Relaxed crystal structures

MnNbF6 (P-1), relaxed in r2SCAN:
{"group": "P-1", "cell": {"a": 5.229, "b": 5.307, "c": 5.6, "alpha": 63.95, "beta": 64.27, "gamma": 61.81}, "sites": [["Mn", "1a", 0, 0, 0], ["Nb", "1h", 0.5, 0.5, 0.5], ["F", "2i", 0.154, 0.3678, 0.7419], ["F", "2i", 0.2572, 0.863, 0.2619], ["F", "2i", 0.3635, 0.7411, 0.7522]]}

FeCrF6 (R-3), relaxed in r2SCAN:
{"group": "R-3", "cell": {"a": 4.999, "c": 13.337}, "sites": [["Fe", "3a", 0, 0, 0], ["Cr", "3b", 0, 0, 0.5], ["F", "18f", 0.0041, 0.3817, 0.2493]]}

FeCrF6 (R-3), relaxed in HSE06:
{"group": "R-3", "cell": {"a": 5.195, "c": 13.271}, "sites": [["Fe", "3a", 0, 0, 0], ["Cr", "3b", 0, 0, 0.5], ["F", "18f", 0.0029, 0.4136, 0.2494]]}

MnF3 (R-3c), relaxed in r2SCAN:
{"group": "R-3c", "cell": {"a": 5.343, "c": 13.256}, "sites": [["Mn", "6b", 0, 0, 0], ["F", "18e", 0.4529, 0, 0.25]]}

MnVF6 (R-3), relaxed in r2SCAN:
{"group": "R-3", "cell": {"a": 5.137, "c": 13.502}, "sites": [["Mn", "3a", 0, 0, 0], ["V", "3b", 0, 0, 0.5], ["F", "18f", 0.0161, 0.3912, 0.2451]]}

MnIrF6 (R-3), relaxed in r2SCAN:
{"group": "R-3", "cell": {"a": 4.99, "c": 13.887}, "sites": [["Mn", "3a", 0, 0, 0], ["Ir", "3b", 0, 0, 0.5], ["F", "18f", 0.0055, 0.3546, 0.2493]]}

FeRuF6 (R-3), relaxed in r2SCAN:
{"group": "R-3", "cell": {"a": 5.019, "c": 13.682}, "sites": [["Fe", "3a", 0, 0, 0], ["Ru", "3b", 0, 0, 0.5], ["F", "18f", -0.0024, 0.3644, 0.251]]}

CuFeF6 (R-3), relaxed in r2SCAN:
{"group": "R-3", "cell": {"a": 5.05, "c": 13.151}, "sites": [["Fe", "3a", 0, 0, 0], ["Cu", "3b", 0, 0, 0.5], ["F", "18f", 0.0005, 0.3976, 0.25]]}

NiCrF6 (R-3), relaxed in r2SCAN:
{"group": "R-3", "cell": {"a": 4.899, "c": 13.166}, "sites": [["Ni", "3a", 0, 0, 0], ["Cr", "3b", 0, 0, 0.5], ["F", "18f", 0.016, 0.3766, 0.2476]]}

FePdF6 (R-3), relaxed in r2SCAN:
{"group": "R-3", "cell": {"a": 5.041, "c": 13.807}, "sites": [["Fe", "3a", 0, 0, 0], ["Pd", "3b", 0, 0, 0.5], ["F", "18f", -0.0087, 0.3607, 0.2525]]}

CuFeF6 (R-3), relaxed in HSE06:
{"group": "R-3", "cell": {"a": 5.161, "c": 13.126}, "sites": [["Fe", "3a", 0, 0, 0], ["Cu", "3b", 0, 0, 0.5], ["F", "18f", 0.0037, 0.4176, 0.2492]]}

CuFeF6 (P21/c), relaxed in r2SCAN:
{"group": "P2_1/n", "cell": {"a": 5.104, "b": 5.27, "c": 7.343, "beta": 90.01}, "sites": [["Fe", "2a", 0, 0, 0], ["Cu", "2d", 0, 0, 0.5], ["F", "4e", 0.0915, 0.0158, 0.25], ["F", "4e", 0.7027, 0.2058, 0.0454], ["F", "4e", 0.203, 0.294, 0.9544]]}

CuFeF6 (P21/m), relaxed in r2SCAN:
{"group": "P2_1/m", "cell": {"a": 5.28, "b": 7.317, "c": 5.087, "beta": 90.01}, "sites": [["Fe", "2a", 0, 0, 0], ["Cu", "2d", 0.5, 0, 0.5], ["F", "2e", 0.0166, 0.25, 0.103], ["F", "2e", 0.5167, 0.25, 0.4009], ["F", "4f", 0.2087, 0.0487, 0.7049], ["F", "4f", 0.2919, 0.9513, 0.2052]]}
